Relaxed structures from a DFT study of a regular Al-O bond near the interface of Al2O3 on GaN(0001)

They can include metastable forms and reference structures, such as a clean host or a free molecule. Learned potentials proposed many of the starting structures, and made any amorphous part.

A reaction's end (Al52FGa75H5N75O79), relaxed in r2SCAN:
287
Lattice="11.4785 0 0 -0.4415 11.47 0 -0.3313 -0.3754 23.6772" pbc="T T T"
N 7.874 5.497 0.032
N 0.808 10.091 0.027
N 8.749 2.454 0.098
N 2.537 4 0.092
N 10.964 4.79 0.103
N 4.765 6.263 0.142
N 6.978 8.553 0.142
N 6.551 0.174 0.222
N 0.347 1.69 0.181
N 1.697 7.062 0.235
N 3.92 9.365 0.179
N 10.063 7.832 0.272
N 9.168 10.884 0.283
Ga 5.169 1.486 0.664
Ga 2.168 2.19 0.7
Ga 10.483 3.014 0.748
Ga 7.367 3.737 0.659
Ga 4.326 4.473 0.739
Ga 2.556 10.626 0.733
Ga 8.312 0.732 0.837
Ga 1.23 5.245 0.786
Ga 9.59 6.006 0.785
Ga 6.566 6.749 0.756
Ga 3.497 7.57 0.794
Ga 0.356 8.361 0.816
Ga 5.684 9.829 0.812
Ga 10.98 11.339 0.786
Ga 8.701 9.077 0.871
N 5.189 1.452 2.657
N 2.116 2.21 2.67
N 10.506 2.982 2.705
N 7.4 3.737 2.664
N 4.312 4.5 2.704
N 1.23 5.273 2.731
N 9.617 6.024 2.74
N 6.534 6.795 2.719
N 3.442 7.57 2.736
N 2.546 10.632 2.699
N 10.96 11.385 2.73
N 8.293 0.701 2.767
N 0.36 8.341 2.755
N 8.729 9.097 2.796
N 5.655 9.864 2.751
Ga 3.436 0.946 3.333
Ga 0.355 1.709 3.346
Ga 5.644 3.226 3.321
Ga 2.552 3.988 3.345
Ga 7.844 5.508 3.343
Ga 4.766 6.282 3.343
Ga 6.512 0.196 3.352
Ga 8.732 2.496 3.354
Ga 10.945 4.758 3.371
Ga 1.678 7.054 3.375
Ga 10.064 7.811 3.374
Ga 6.961 8.576 3.387
Ga 3.872 9.365 3.35
Ga 0.8 10.123 3.387
Ga 9.184 10.892 3.38
N 6.515 0.198 5.304
N 3.42 0.954 5.297
N 0.344 1.712 5.307
N 8.74 2.487 5.315
N 5.639 3.241 5.286
N 2.537 4 5.307
N 10.939 4.762 5.328
N 7.844 5.531 5.299
N 4.753 6.304 5.3
N 1.66 7.058 5.325
N 10.058 7.821 5.327
N 6.962 8.6 5.332
N 3.86 9.371 5.304
N 0.781 10.124 5.334
N 9.183 10.896 5.332
Ga 8.287 0.699 5.941
Ga 5.184 1.465 5.935
Ga 7.404 3.753 5.938
Ga 4.308 4.516 5.916
Ga 9.607 6.036 5.948
Ga 6.524 6.808 5.933
Ga 3.427 7.584 5.933
Ga 5.627 9.883 5.931
Ga 11.387 -0.064 5.974
Ga 2.098 2.222 5.961
Ga 10.506 2.98 5.971
Ga 1.22 5.277 5.971
Ga 0.34 8.338 5.966
Ga 8.739 9.107 5.954
Ga 2.542 10.646 5.96
N -0.083 -0.063 7.933
N 8.287 0.694 7.896
N 5.17 1.473 7.888
N 2.082 2.233 7.927
N 10.512 2.975 7.939
N 7.404 3.76 7.892
N 4.297 4.533 7.867
N 1.204 5.287 7.942
N 9.595 6.038 7.899
N 6.524 6.832 7.88
N 3.414 7.598 7.883
N 0.332 8.34 7.919
N 8.746 9.115 7.908
N 5.612 9.9 7.876
N 2.525 10.657 7.915
Ga 6.509 0.209 8.52
Ga 8.729 2.475 8.531
Ga 5.625 3.261 8.487
Ga 2.549 4.012 8.543
Ga 7.83 5.551 8.539
Ga 4.749 6.325 8.476
Ga 6.95 8.639 8.485
Ga 3.852 9.384 8.526
Ga 3.407 0.968 8.56
Ga 0.343 1.696 8.628
Ga 10.898 4.776 8.572
Ga 1.663 7.083 8.551
Ga 10.049 7.807 8.552
Ga 0.775 10.112 8.584
Ga 9.187 10.907 8.551
N 5.617 3.286 10.428
N 4.747 6.352 10.405
N 6.937 8.696 10.417
N 6.491 0.25 10.466
N 3.387 0.991 10.524
N 8.73 2.482 10.474
N 2.566 4.03 10.51
N 10.864 4.782 10.548
N 7.787 5.564 10.502
N 1.672 7.079 10.525
N 10.037 7.782 10.503
N 3.83 9.401 10.472
N 0.779 10.064 10.548
N 9.207 10.915 10.503
N 0.342 1.667 10.645
Ga 7.385 3.753 11.046
Ga 1.2 5.289 11.039
Ga 6.48 6.9 11.042
Ga 8.723 9.13 11.006
Ga 5.17 1.532 11.06
Ga 10.468 2.97 11.136
Ga 4.35 4.592 11.054
Ga 3.451 7.614 11.089
Ga 5.597 9.949 11.088
Ga 8.273 0.692 11.155
Ga 2.105 2.278 11.231
Ga 0.31 8.278 11.2
Ga 2.516 10.657 11.155
Ga -0.084 -0.173 11.289
Ga 9.512 6.05 11.261
H 8.284 0.629 12.689
O 6.487 7.446 12.803
O 8.912 8.988 12.843
O 4.993 1.718 12.944
O 7.311 3.381 12.871
O 4.741 4.725 12.904
O 1.058 5.243 12.869
O 3.785 7.5 12.911
O 5.194 10.097 12.907
O 2.54 11.006 13.007
O 1.866 2.656 13.083
O 10.398 3.083 13.063
O 8.955 6.134 13.095
O 0.135 7.972 13.085
O -0.271 10.712 13.111
Al 8.042 7.67 13.645
Al 4.615 0.02 13.693
Al 5.628 3.28 13.744
Al 0.468 3.786 13.8
Al 5.203 8.434 13.79
Al 8.742 2.914 13.865
Al 3.994 6.032 13.949
Al 10.383 9.195 13.868
Al 0.81 6.588 14.083
Al 1.625 -0.204 14.275
Al 2.744 2.591 14.649
O 8.691 1.338 14.726
O -0.323 5.276 14.826
O 2.433 6.12 14.848
H 3.052 9.295 14.78
Al 9.295 5.759 14.896
O 6.866 8.682 14.854
O 4.149 3.653 15.003
O 5.077 6.884 15.02
O 9.463 7.653 15.011
O 4.004 9.339 15.023
O 5.626 0.344 15.082
O 0.421 0.882 15.104
O 3.189 0.927 15.071
O 6.651 2.945 15.233
O 8.974 4.021 15.171
O 9.481 10.216 15.156
Al 10.165 0.481 15.338
O 1.26 3.261 15.439
O 1.338 9.996 15.419
F 0.515 7.664 15.509
Al 7.083 1.15 15.617
O 7.484 5.924 15.634
Al 7.974 9.626 15.916
Al 6.472 7.321 16.108
Al 7.486 4.204 16.304
Al 4.553 0.813 16.499
Al -0.207 4.905 16.605
Al 2.365 6.326 16.62
O 7.361 11.109 16.572
Al 0.573 1.92 16.658
Al 4.441 3.934 16.754
Al 1.021 9.066 16.817
Al 3.981 9.093 16.805
O 10.321 1.272 16.887
O 9.735 5.83 16.894
Al 9.609 7.605 17.006
O 2.565 8.048 17.009
O 7.958 8.268 17.062
O 6.194 1.418 17.223
O 3.856 2.342 17.256
O 0.862 5.966 17.346
O 5.996 4.493 17.403
O 5.325 8.034 17.358
O 10.788 8.894 17.375
O -0.192 3.405 17.531
O 3.376 5.162 17.473
O 3.994 10.74 17.471
O 8.548 3.794 17.763
Al 9.634 2.435 18.035
Al 7.209 0.363 18.098
O 1.549 1.356 18.064
O 1.584 9.828 18.471
Al 9.082 5.344 18.685
O 8.521 1.204 18.806
Al 3.299 2.306 18.936
O 9.727 7.186 18.948
Al 5.099 7.66 19.085
Al 10.321 9.3 19.07
Al 1.566 -0.049 19.177
Al 5.919 4.627 19.233
O 5.947 10.781 19.247
O 2.12 3.645 19.315
O 8.718 10.1 19.331
O -0.596 11.003 19.297
Al 0.309 3.448 19.417
Al 2.958 5.28 19.383
O 3.792 8.825 19.417
Al 4.13 10.664 19.378
O 10.691 4.911 19.488
O 4.686 6.004 19.482
O 3.414 0.603 19.592
O 10.612 2.142 19.553
O 1.76 6.632 19.589
Al 1.972 8.434 19.634
Al 9.894 0.475 19.689
O 4.801 3.266 19.66
O 7.568 5.196 19.705
Al -0.133 6.625 19.755
O 6.539 8.075 19.931
Al 7.153 9.666 19.854
O 0.128 8.472 20.041
O 1.593 -0.272 21.129
O 6.732 2.062 21.339
O 0.561 3.614 21.324
O 3.088 5.071 21.307
O 4.006 10.632 21.327
O 9.336 0.607 21.419
Al 5.243 2.925 21.548
O 5.839 4.749 21.516
O 10.814 6.316 21.529
O 2.057 8.682 21.458
O 3.419 2.27 21.563
O 8.973 3.838 21.581
Al 7.631 5.122 21.643
O 7.27 9.744 21.625
Al 3.173 0.454 21.673
O 8.049 6.913 21.722
O 4.85 7.646 21.734
O 10.058 9.261 21.733
Al 0.492 9.597 21.746
Al 8.355 2.115 21.88
Al 2.251 3.618 21.888
Al 10.62 4.522 21.883
Al 4.505 5.886 21.945
Al 6.657 8.06 21.882
Al 3.683 9.008 22.002
Al 9.665 7.518 22.115
Al 8.787 10.462 22.143
H 0 1.293 22.837
H 6.252 -0.225 22.878
H 1.353 6.711 22.891
N 5.271 2.865 23.645
N 3.102 0.509 23.651

A reaction's end (Al52FGa75H5N75O79), relaxed in r2SCAN:
287
Lattice="11.4785 0 0 -0.4415 11.47 0 -0.3313 -0.3754 23.6772" pbc="T T T"
N 7.874 5.496 0.033
N 0.805 10.09 0.025
N 8.754 2.457 0.101
N 2.535 4.005 0.081
N 10.967 4.788 0.124
N 6.974 8.553 0.139
N 6.551 0.172 0.221
N 0.348 1.687 0.183
N 4.761 6.265 0.151
N 1.696 7.061 0.24
N 3.915 9.365 0.184
N 10.058 7.83 0.275
N 9.165 10.886 0.274
Ga 5.171 1.483 0.667
Ga 2.171 2.191 0.696
Ga 7.367 3.736 0.667
Ga 4.325 4.47 0.742
Ga 2.554 10.626 0.738
Ga 8.312 0.731 0.84
Ga 10.487 3.007 0.763
Ga 1.238 5.244 0.799
Ga 9.587 6.006 0.798
Ga 6.565 6.75 0.762
Ga 3.494 7.57 0.808
Ga 0.354 8.358 0.819
Ga 5.681 9.827 0.817
Ga 10.977 11.335 0.789
Ga 8.697 9.079 0.874
N 5.196 1.44 2.656
N 2.124 2.199 2.665
N 10.513 2.97 2.714
N 7.406 3.727 2.667
N 4.318 4.489 2.704
N 1.239 5.262 2.738
N 9.623 6.014 2.746
N 6.541 6.785 2.723
N 3.449 7.559 2.746
N 2.551 10.619 2.702
N 10.965 11.372 2.732
N 8.297 0.689 2.767
N 0.365 8.327 2.756
N 8.735 9.086 2.798
N 5.66 9.852 2.752
Ga 3.443 0.933 3.335
Ga 5.649 3.214 3.326
Ga 6.517 0.182 3.358
Ga 0.365 1.695 3.35
Ga 8.735 2.482 3.36
Ga 2.561 3.974 3.352
Ga 10.953 4.748 3.379
Ga 7.851 5.497 3.353
Ga 4.773 6.269 3.352
Ga 1.684 7.042 3.387
Ga 10.072 7.8 3.384
Ga 6.967 8.566 3.396
Ga 3.881 9.353 3.363
Ga 0.806 10.107 3.394
Ga 9.189 10.881 3.387
N 6.524 0.174 5.306
N 3.433 0.929 5.294
N 0.358 1.689 5.308
N 8.744 2.464 5.316
N 5.648 3.219 5.288
N 2.551 3.978 5.309
N 10.953 4.744 5.331
N 7.859 5.51 5.307
N 4.769 6.281 5.306
N 1.675 7.032 5.334
N 10.075 7.8 5.335
N 6.975 8.583 5.339
N 3.879 9.347 5.315
N 0.794 10.095 5.339
N 9.191 10.876 5.335
Ga 5.195 1.44 5.94
Ga 7.411 3.731 5.944
Ga 4.321 4.493 5.93
Ga 6.54 6.79 5.941
Ga 3.442 7.558 5.946
Ga -0.079 -0.09 5.976
Ga 8.291 0.674 5.951
Ga 2.117 2.198 5.965
Ga 10.514 2.959 5.963
Ga 1.237 5.25 5.983
Ga 9.622 6.016 5.962
Ga 0.36 8.308 5.987
Ga 8.755 9.084 5.961
Ga 5.643 9.864 5.958
Ga 2.557 10.62 5.963
N -0.069 -0.1 7.93
N 8.285 0.661 7.904
N 5.182 1.442 7.886
N 2.113 2.196 7.925
N 10.515 2.948 7.918
N 7.411 3.731 7.895
N 4.315 4.504 7.879
N 9.619 6.009 7.917
N 6.553 6.809 7.884
N 3.438 7.559 7.891
N 0.368 8.292 7.944
N 8.775 9.082 7.91
N 5.641 9.875 7.909
N 2.548 10.617 7.91
N 1.228 5.24 7.95
Ga 8.736 2.442 8.523
Ga 5.632 3.221 8.502
Ga 7.847 5.519 8.541
Ga 4.783 6.296 8.486
Ga 6.99 8.608 8.511
Ga 3.871 9.344 8.537
Ga 9.193 10.876 8.549
Ga 6.507 0.199 8.567
Ga 3.434 0.918 8.567
Ga 0.356 1.677 8.586
Ga 2.571 3.971 8.571
Ga 10.925 4.734 8.577
Ga 1.7 7.019 8.589
Ga 10.077 7.783 8.571
Ga 0.803 10.077 8.589
N 5.62 3.235 10.436
N 4.811 6.318 10.404
N 7.009 8.661 10.444
N 6.462 0.255 10.534
N 3.41 0.901 10.523
N 8.722 2.435 10.458
N 2.596 3.955 10.542
N 10.868 4.712 10.549
N 7.809 5.514 10.506
N 10.075 7.749 10.532
N 3.866 9.348 10.478
N 0.807 10.022 10.546
N 9.208 10.895 10.49
N 0.35 1.667 10.565
N 1.738 6.966 10.565
Ga 7.384 3.702 11.025
Ga 10.454 2.912 11.119
Ga 4.378 4.562 11.057
Ga 6.534 6.864 11.088
Ga 3.509 7.559 11.106
Ga 8.793 9.12 11.079
Ga 5.642 9.905 11.054
Ga -0.066 -0.15 11.19
Ga 8.273 0.662 11.175
Ga 5.104 1.536 11.201
Ga 2.122 2.166 11.186
Ga 1.163 5.155 11.18
Ga 9.534 5.994 11.21
Ga 0.372 8.196 11.188
Ga 2.552 10.584 11.189
H 8.304 0.601 12.711
O 0.247 6.489 12.709
O 6.702 7.387 12.846
O 7.298 3.344 12.856
O 1.277 4.195 12.912
O 4.87 4.845 12.865
O 3.938 7.47 12.904
O 9.146 9.06 12.924
O 5.398 9.943 12.876
O 4.611 2.134 12.999
O 10.332 2.812 13.042
H 10.785 6.552 13.014
O -0.325 11.124 13.032
O 1.889 1.764 13.081
O 9.135 6.17 13.118
F 0.334 8.763 13.052
O 2.638 10.788 13.071
Al 5.645 3.417 13.75
Al 8.262 7.732 13.698
Al 0.516 2.74 13.834
Al 5.375 8.326 13.806
Al 8.702 2.878 13.864
Al 4.21 10.768 13.938
Al 0.993 5.528 13.992
Al 4.087 6.026 13.951
Al 10.579 9.675 13.969
Al 1.649 0.015 14.11
Al 3.103 2.41 14.361
O 8.582 1.36 14.798
O 2.468 6.053 14.77
O 0.196 1.218 14.943
O 7.003 8.633 14.862
O 5.487 0.477 14.957
O 4.185 3.767 14.971
O -0.365 5.152 14.979
Al 9.325 5.716 14.957
O 4.324 9.361 14.986
O 5.136 6.848 15.058
O 9.565 7.586 15.122
O 3.024 0.805 15.24
O 6.606 2.978 15.24
O 8.912 4.002 15.153
O 0.647 10.085 15.228
O 9.419 10.353 15.212
O 1.581 3.116 15.308
Al 10.057 0.61 15.425
Al 6.957 1.18 15.593
O 7.511 5.918 15.699
Al 7.962 9.663 15.955
Al 6.524 7.326 16.141
Al 7.442 4.204 16.31
Al 4.449 0.844 16.489
Al 2.357 6.51 16.504
Al 0.713 2.049 16.624
O 7.238 11.11 16.559
Al 4.338 4.025 16.724
Al -0.218 5.067 16.731
O 2.483 8.278 16.7
Al 4.043 9.137 16.663
Al 0.964 9.328 16.802
O 10.403 1.331 16.961
O 9.676 5.835 17.006
Al 9.622 7.627 17.002
O 0.744 6.42 17.052
O 7.971 8.31 17.111
O 6.104 1.417 17.203
O 3.826 2.417 17.257
O 5.301 8.031 17.347
O 5.925 4.519 17.402
O 3.25 5.287 17.43
O 10.788 8.933 17.37
O 3.958 10.748 17.435
O -0.005 3.515 17.494
O 8.523 3.79 17.77
Al 9.588 2.438 18.042
Al 7.137 0.383 18.082
O 1.551 1.391 18.086
O 1.569 9.903 18.448
Al 9.049 5.358 18.7
O 8.484 1.198 18.774
Al 3.323 2.338 18.949
O 9.723 7.279 18.999
Al 5.07 7.673 19.067
Al 10.28 9.299 19.079
Al 1.538 0.003 19.208
Al 5.894 4.636 19.221
O 5.904 10.788 19.238
O 2.14 3.687 19.327
O 8.691 10.132 19.336
Al 4.089 10.659 19.339
O -0.618 11.021 19.305
Al 0.318 3.476 19.4
O 10.724 4.976 19.398
Al 2.928 5.34 19.369
O 3.737 8.817 19.375
O 10.576 2.2 19.53
O 4.657 6.012 19.458
O 1.7 6.666 19.496
O 3.414 0.624 19.592
Al 1.939 8.472 19.627
Al 9.867 0.491 19.67
O 4.816 3.264 19.68
O 7.545 5.208 19.709
Al -0.171 6.684 19.783
Al 7.124 9.685 19.845
O 6.504 8.094 19.925
O 0.132 8.529 20.055
O 1.588 -0.258 21.13
O 6.744 2.088 21.342
O 0.547 3.643 21.306
O 3.05 5.13 21.303
O 3.984 10.621 21.308
O 9.333 0.625 21.407
O 5.819 4.769 21.526
O 10.791 6.318 21.529
O 2.047 8.676 21.455
O 3.41 2.289 21.56
Al 5.248 2.936 21.557
O 8.979 3.861 21.575
O 7.252 9.758 21.618
Al 3.178 0.464 21.67
Al 7.615 5.131 21.655
O 8.029 6.922 21.718
O 4.833 7.653 21.73
O 10.039 9.263 21.733
Al 0.481 9.605 21.748
Al 8.363 2.132 21.888
Al 2.245 3.646 21.873
Al 10.619 4.528 21.927
Al 6.639 8.073 21.877
Al 4.487 5.9 21.96
Al 3.668 9.011 22.01
Al 9.641 7.526 22.123
Al 8.774 10.474 22.133
H -0.005 1.289 22.839
H 6.255 -0.231 22.877
H 1.363 6.709 22.897
N 3.105 0.508 23.646
N 5.272 2.864 23.644

A reaction's end (Al52FGa75H5N75O79), relaxed in r2SCAN:
287
Lattice="11.4785 0 0 -0.4415 11.47 0 -0.3313 -0.3754 23.6772" pbc="T T T"
N 7.864 5.497 0.041
N 0.793 10.088 0.03
N 8.745 2.457 0.11
N 2.531 4.011 0.073
N 10.956 4.787 0.118
N 6.963 8.553 0.147
N 6.542 0.175 0.222
N 0.339 1.689 0.181
N 4.748 6.267 0.162
N 1.686 7.066 0.249
N 3.904 9.367 0.183
N 10.044 7.834 0.301
N 9.152 10.886 0.287
Ga 5.163 1.484 0.669
Ga 2.16 2.199 0.692
Ga 7.363 3.738 0.677
Ga 4.315 4.473 0.75
Ga 2.545 10.631 0.737
Ga 8.302 0.734 0.85
Ga 10.48 3.011 0.765
Ga 1.226 5.246 0.796
Ga 9.581 6.003 0.805
Ga 6.556 6.75 0.77
Ga 3.483 7.575 0.816
Ga 0.344 8.359 0.833
Ga 5.671 9.831 0.817
Ga 10.967 11.34 0.79
Ga 8.682 9.082 0.89
N 5.196 1.451 2.655
N 2.121 2.212 2.658
N 10.51 2.981 2.713
N 7.405 3.737 2.672
N 4.319 4.497 2.706
N 1.237 5.27 2.736
N 6.54 6.793 2.727
N 3.448 7.569 2.749
N 2.55 10.633 2.699
N 10.961 11.385 2.732
N 8.295 0.702 2.773
N 9.621 6.022 2.751
N 0.363 8.338 2.765
N 8.73 9.096 2.808
N 5.66 9.864 2.752
Ga 3.442 0.949 3.331
Ga 0.365 1.71 3.348
Ga 5.65 3.224 3.332
Ga 6.516 0.193 3.364
Ga 8.737 2.493 3.368
Ga 2.561 3.983 3.351
Ga 10.95 4.756 3.381
Ga 7.851 5.507 3.361
Ga 4.774 6.278 3.355
Ga 1.684 7.051 3.387
Ga 10.068 7.809 3.388
Ga 6.964 8.575 3.404
Ga 3.882 9.366 3.358
Ga 0.805 10.122 3.393
Ga 9.185 10.892 3.388
N 6.531 0.192 5.31
N 3.441 0.956 5.285
N 0.364 1.716 5.302
N 8.755 2.482 5.322
N 5.659 3.238 5.291
N 2.56 3.991 5.305
N 10.954 4.76 5.33
N 7.868 5.529 5.311
N 4.78 6.296 5.304
N 1.683 7.05 5.333
N 10.079 7.817 5.336
N 6.983 8.596 5.344
N 3.889 9.367 5.302
N 0.8 10.122 5.335
N 9.193 10.891 5.331
Ga 5.201 1.461 5.944
Ga 7.423 3.751 5.95
Ga 4.328 4.511 5.93
Ga 3.458 7.58 5.934
Ga 2.573 10.647 5.944
Ga -0.081 -0.059 5.96
Ga 8.302 0.693 5.955
Ga 2.122 2.215 5.971
Ga 10.524 2.977 5.978
Ga 1.24 5.259 5.968
Ga 9.63 6.034 5.969
Ga 6.549 6.805 5.953
Ga 0.363 8.332 5.972
Ga 8.763 9.103 5.969
Ga 5.653 9.879 5.956
N -0.074 -0.051 7.903
N 8.312 0.684 7.904
N 5.197 1.467 7.887
N 2.118 2.219 7.933
N 10.534 2.974 7.94
N 7.434 3.76 7.896
N 4.326 4.527 7.875
N 1.233 5.25 7.925
N 9.636 6.039 7.924
N 6.57 6.827 7.896
N 3.465 7.591 7.875
N 0.381 8.333 7.929
N 8.793 9.105 7.922
N 5.66 9.89 7.9
N 2.579 10.658 7.88
Ga 6.532 0.215 8.543
Ga 8.751 2.468 8.532
Ga 5.655 3.251 8.498
Ga 4.795 6.318 8.496
Ga 1.722 7.033 8.506
Ga 7.007 8.629 8.521
Ga 3.884 9.381 8.533
Ga 0.82 10.155 8.509
Ga 3.445 0.951 8.585
Ga 0.369 1.694 8.623
Ga 2.584 3.996 8.565
Ga 10.935 4.765 8.591
Ga 7.869 5.544 8.566
Ga 10.095 7.807 8.575
Ga 9.215 10.899 8.569
N 5.656 3.272 10.419
N 4.813 6.346 10.415
N 0.826 10.159 10.43
N 6.516 0.259 10.485
N 3.421 0.952 10.535
N 8.747 2.47 10.466
N 2.61 4.003 10.54
N 7.855 5.556 10.529
N 1.747 6.986 10.455
N 7.04 8.68 10.456
N 3.879 9.403 10.469
N 9.24 10.905 10.521
N 0.365 1.67 10.624
N 10.906 4.758 10.57
N 10.147 7.787 10.565
Ga 0.493 8.348 10.938
Ga 5.662 9.933 11.041
Ga 5.176 1.53 11.147
Ga 10.477 2.941 11.128
Ga 7.409 3.741 11.056
Ga 4.405 4.578 11.055
Ga 1.237 5.246 11.093
Ga 6.543 6.888 11.088
Ga 3.491 7.622 11.107
Ga 8.825 9.132 11.116
Ga 8.297 0.687 11.163
Ga 2.147 2.231 11.223
Ga 2.549 10.626 11.234
Ga -0.045 -0.164 11.268
Ga 9.582 6.034 11.294
F 1.84 8.735 12.339
H 8.346 0.636 12.697
O 4.884 1.875 12.933
O 7.318 3.364 12.878
O 4.831 4.735 12.904
O 1.038 5.087 12.933
O 6.68 7.411 12.851
O 4.055 7.472 12.856
O 5.399 10.009 12.868
O 9.157 8.986 12.957
O 1.819 2.485 13.075
O 10.349 2.956 13.061
O 9.054 6.126 13.141
O -0.188 10.708 13.073
O 2.607 11.044 13.114
H 1.029 8.245 13.414
Al 5.611 3.27 13.738
Al 8.221 7.696 13.698
Al 0.43 3.576 13.786
O 0.213 7.793 13.767
Al 5.366 8.389 13.802
Al 8.702 2.864 13.875
Al 4.152 6.051 13.885
Al 4.223 10.903 13.89
Al 10.579 9.323 14.135
Al 1.596 -0.181 14.309
Al 0.844 6.219 14.345
Al 2.771 2.491 14.595
O 2.601 6.126 14.727
O 8.585 1.305 14.763
O 11.031 5.019 14.814
Al 9.262 5.67 14.918
O 6.984 8.639 14.884
O 4.254 9.414 14.936
O 4.106 3.6 15.013
O 5.452 0.467 15.061
O 0.323 0.905 15.086
O 5.148 6.853 15.071
O 8.874 3.96 15.204
O 9.511 7.552 15.155
O 2.924 0.867 15.326
O 6.581 2.953 15.258
O 0.741 9.839 15.305
O 9.446 10.26 15.283
Al 10.09 0.539 15.38
O 1.301 3.227 15.403
Al 6.956 1.166 15.618
O 7.526 5.906 15.776
Al 7.948 9.648 15.992
Al 6.519 7.323 16.154
Al 7.411 4.175 16.335
O 0.8 6.391 16.393
Al 2.531 6.493 16.449
Al 4.416 0.859 16.529
Al 0.598 1.965 16.64
Al -0.167 4.954 16.589
Al 4.062 9.167 16.63
O 7.214 11.096 16.579
Al 4.332 3.954 16.744
O 2.561 8.218 16.831
O 10.292 1.433 16.868
Al 1 9.193 16.896
O 9.802 5.794 17.037
Al 9.586 7.568 17.021
O 7.959 8.29 17.144
O 6.096 1.435 17.244
O 3.784 2.392 17.347
O 5.303 8.058 17.349
O 5.896 4.497 17.415
O 3.217 5.218 17.437
O 10.818 8.798 17.433
O 3.93 10.744 17.456
O -0.021 3.528 17.569
O 8.489 3.799 17.806
Al 7.105 0.367 18.102
O 1.445 1.347 18.097
Al 9.532 2.433 18.07
O 1.557 9.863 18.499
Al 9.058 5.331 18.724
O 8.464 1.165 18.789
O 9.676 7.221 19.043
Al 3.361 2.346 19.06
Al 5.053 7.674 19.065
Al 10.251 9.255 19.11
Al 1.502 -0.017 19.214
Al 5.886 4.644 19.235
O 8.665 10.097 19.341
O 5.873 10.766 19.252
O -0.651 10.977 19.303
Al 0.299 3.434 19.421
O 2.133 3.664 19.376
Al 2.897 5.326 19.363
O 4.625 6.009 19.434
O 1.608 6.634 19.353
O 3.719 8.791 19.426
Al 4.054 10.636 19.354
O 10.544 2.163 19.537
O 10.688 4.936 19.519
O 3.378 0.607 19.605
Al 1.917 8.437 19.645
Al 9.843 0.459 19.686
O 4.836 3.265 19.718
O 7.53 5.207 19.726
Al -0.231 6.66 19.853
O 6.485 8.074 19.936
Al 7.096 9.667 19.857
O 0.102 8.493 20.094
O 1.562 -0.284 21.139
O 0.528 3.597 21.329
O 3.009 5.166 21.295
O 3.952 10.611 21.316
O 9.312 0.608 21.419
O 6.733 2.07 21.358
O 3.395 2.289 21.537
O 5.797 4.778 21.54
O 2.026 8.623 21.467
Al 5.253 2.936 21.59
O 8.953 3.85 21.587
O 10.787 6.323 21.59
O 7.228 9.75 21.627
Al 3.151 0.453 21.674
Al 7.599 5.13 21.668
O 8.017 6.918 21.733
O 4.821 7.643 21.743
O 10.012 9.256 21.746
Al 0.462 9.583 21.763
Al 8.351 2.121 21.901
Al 2.229 3.65 21.864
Al 10.6 4.514 21.91
Al 6.623 8.062 21.89
Al 4.462 5.901 21.977
Al 3.65 8.996 22.008
Al 9.619 7.526 22.158
Al 8.748 10.464 22.15
H -0.015 1.295 22.837
H 6.249 -0.225 22.878
H 1.351 6.72 22.907
N 3.094 0.515 23.643
N 5.263 2.867 23.648
